Relaxed structures: Ta15Ru

One point defect at a time was put into Ta15Ru: Ta vacancy (site 2 of 4); Ru-on-Ta antisite (site 4 of 4); O interstitial. The perfect cell has 32 atoms. Its lattice was held, and the atoms relaxed.

A neutral Ta vacancy (site 2 of 4) in Ta15Ru (Pm-3m), 32-atom cell, relaxed in r2SCAN:
{"group": "I4/mmm", "cell": {"a": 9.288, "c": 13.135}, "sites": [["Ru", "4e", 0, 0, 0.2504], ["Ta", "2a", 0, 0, 0], ["Ta", "4c", 0, 0.5, 0], ["Ta", "4d", 0, 0.5, 0.25], ["Ta", "8f", 0.25, 0.25, 0.25], ["Ta", "8h", 0.2442, 0.2442, 0], ["Ta", "16n", 0, 0.236, 0.3781], ["Ta", "16n", 0, 0.2498, 0.1285]]}

A neutral Ta vacancy (site 2 of 4) in Ta15Ru (Pm-3m), 32-atom cell, relaxed in PBEsol:
{"group": "I4/mmm", "cell": {"a": 9.225, "c": 13.046}, "sites": [["Ru", "4e", 0, 0, 0.2497], ["Ta", "2a", 0, 0, 0], ["Ta", "4c", 0, 0.5, 0], ["Ta", "4d", 0, 0.5, 0.25], ["Ta", "8f", 0.25, 0.25, 0.25], ["Ta", "8h", 0.2449, 0.2449, 0], ["Ta", "16n", 0, 0.2368, 0.3778], ["Ta", "16n", 0, 0.2506, 0.1281]]}

A neutral Ru-on-Ta antisite (site 4 of 4) in Ta15Ru (Pm-3m), 32-atom cell, relaxed in r2SCAN:
{"group": "R3m", "cell": {"a": 9.288, "c": 22.75}, "sites": [["Ru", "3a", 0, 0, 0.2487], ["Ru", "3a", 0, 0, 0.7479], ["Ru", "3a", 0, 0, 0.878], ["Ta", "3a", 0, 0, 0.1265], ["Ta", "3a", 0, 0, 0.3735], ["Ta", "3a", 0, 0, 0.5008], ["Ta", "3a", 0, 0, 0.627], ["Ta", "3a", 0, 0, 0.9983], ["Ta", "9b", 0.0004, 0.5002, 0.7506], ["Ta", "9b", 0.004, 0.502, 0.3749], ["Ta", "9b", 0.0065, 0.5032, 0.8757], ["Ta", "9b", 0.0103, 0.5051, 0.5008], ["Ta", "9b", 0.167, 0.3339, 0.333], ["Ta", "9b", 0.1691, 0.3382, 0.457], ["Ta", "9b", 0.1695, 0.339, 0.5827], ["Ta", "9b", 0.1711, 0.3422, 0.9584]]}

A neutral Ru-on-Ta antisite (site 4 of 4) in Ta15Ru (Pm-3m), 32-atom cell, relaxed in PBEsol:
{"group": "R3m", "cell": {"a": 9.225, "c": 22.597}, "sites": [["Ru", "3a", 0, 0, 0.2487], ["Ru", "3a", 0, 0, 0.7483], ["Ru", "3a", 0, 0, 0.8778], ["Ta", "3a", 0, 0, 0.1263], ["Ta", "3a", 0, 0, 0.3736], ["Ta", "3a", 0, 0, 0.5008], ["Ta", "3a", 0, 0, 0.6267], ["Ta", "3a", 0, 0, 0.9986], ["Ta", "9b", 0.0007, 0.5003, 0.7506], ["Ta", "9b", 0.0033, 0.5016, 0.3749], ["Ta", "9b", 0.0053, 0.5027, 0.8755], ["Ta", "9b", 0.009, 0.5045, 0.5007], ["Ta", "9b", 0.167, 0.3341, 0.3331], ["Ta", "9b", 0.1689, 0.3379, 0.4573], ["Ta", "9b", 0.1691, 0.3382, 0.5828], ["Ta", "9b", 0.1704, 0.3407, 0.9582]]}

A neutral O interstitial in Ta15Ru (Pm-3m), 32-atom cell, relaxed in r2SCAN:
{"group": "Imm2", "cell": {"a": 9.288, "b": 13.135, "c": 9.288}, "sites": [["O", "2b", 0, 0.5, 0.2473], ["Ru", "4d", 0, 0.2463, 0.5036], ["Ta", "2a", 0, 0, 0.5027], ["Ta", "2a", 0, 0, 0.9947], ["Ta", "2b", 0, 0.5, 0.0075], ["Ta", "2b", 0, 0.5, 0.4936], ["Ta", "4c", 0.2436, 0.5, 0.2504], ["Ta", "4c", 0.2448, 0.5, 0.7493], ["Ta", "4d", 0, 0.1201, 0.251], ["Ta", "4d", 0, 0.1253, 0.7457], ["Ta", "4d", 0, 0.2463, 0.9972], ["Ta", "4d", 0, 0.3468, 0.2615], ["Ta", "4d", 0, 0.3734, 0.7459], ["Ta", "8e", 0.2455, 0.2545, 0.7499], ["Ta", "8e", 0.2467, 0.1266, 0.5006], ["Ta", "8e", 0.2476, 0.3733, 0.4982]]}

A neutral O interstitial in Ta15Ru (Pm-3m), 32-atom cell, relaxed in PBEsol:
{"group": "Imm2", "cell": {"a": 9.225, "b": 13.046, "c": 9.225}, "sites": [["O", "2b", 0, 0.5, 0.2479], ["Ru", "4d", 0, 0.2462, 0.504], ["Ta", "2a", 0, 0, 0.5032], ["Ta", "2a", 0, 0, 0.9947], ["Ta", "2b", 0, 0.5, 0.0067], ["Ta", "2b", 0, 0.5, 0.4936], ["Ta", "4c", 0.244, 0.5, 0.2503], ["Ta", "4c", 0.2447, 0.5, 0.7496], ["Ta", "4d", 0, 0.1197, 0.2509], ["Ta", "4d", 0, 0.1253, 0.746], ["Ta", "4d", 0, 0.246, 0.997], ["Ta", "4d", 0, 0.3467, 0.2605], ["Ta", "4d", 0, 0.374, 0.7466], ["Ta", "8e", 0.2453, 0.2544, 0.7497], ["Ta", "8e", 0.2476, 0.1266, 0.5005], ["Ta", "8e", 0.2479, 0.3736, 0.4982]]}
